Relaxed point defects in Cu2InGaTe2Se2 (C2)

Each is one defect in a periodic cell, named by the atoms that it adds and removes. Nearby atoms may have rearranged, and its site needn't be the most stable one. Unless it was free, the lattice is the bulk crystal's, which may come from another functional.

One Cu vacancy (Cu15Ga8In8Se16Te16), relaxed in r2SCAN+rVV10:
63
Lattice="-8.3484 0 -8.3554 4.1742 11.7436 4.1777 20.8455 23.4872 4.1871" pbc="T T T"
Se -4.119 4.458 -6.384
Ga -6.207 3.15 -6.268
In -0.006 11.766 -4.175
Te -1.931 7.514 -4.109
Te 2.241 13.375 -4.126
Te 6.402 19.225 -4.126
Se -0.028 4.456 -2.196
Se 4.165 10.349 -2.222
Se 8.326 16.184 -2.214
Se 12.497 22.08 -2.191
Ga 2.092 8.998 -2.095
Ga 6.245 14.816 -2.147
Cu 2.126 14.915 -2.088
Cu 6.26 20.789 -2.106
Ga 10.416 20.75 -2.082
Se 0.001 10.316 -1.969
Se 4.189 16.199 -1.977
Se 8.336 22.08 -1.973
Se 12.57 27.876 -1.969
Te 10.281 25.237 -0.197
Te 6.093 19.258 -0.064
Cu 0.008 11.7 0.005
In 4.168 11.765 0.002
Te 1.927 13.389 -0.044
Te 6.409 13.389 0.048
Cu 4.168 17.571 0.002
In 8.333 17.623 -0.012
Cu 8.42 23.506 -0.009
In 12.449 23.558 0.009
Cu 12.526 29.291 -0.04
In 16.674 29.367 0.026
Te 14.431 30.998 -0.047
Te 2.242 7.527 0.06
Cu 12.481 17.548 0.054
Te 10.576 19.254 0.061
Te 14.756 25.118 0.059
Se 8.335 10.316 1.974
Se 12.437 16.132 1.983
Se 16.673 22.073 1.994
Ga 6.244 8.998 2.1
Cu 6.21 14.915 2.093
Ga 10.368 14.894 2.095
Ga 14.591 20.733 2.096
Cu 10.416 20.808 2.084
Cu 14.591 26.658 2.096
Cu 18.747 32.533 2.121
Se 4.17 10.349 2.227
Se 8.28 16.201 2.211
Se 12.509 22.073 2.198
Ga 18.762 26.56 2.161
Se 16.681 27.928 2.228
Te 6.095 13.375 4.131
In 12.49 17.599 4.13
Te 10.268 19.27 4.122
Te 14.425 25.118 4.132
Te 18.605 30.969 4.14
Cu 8.342 17.589 4.18
Cu 12.502 23.444 4.178
Cu 20.762 23.506 4.201
In 16.732 23.558 4.183
In 20.866 29.343 4.239
Te 18.9 25.237 4.389
Cu 22.94 32.551 6.285
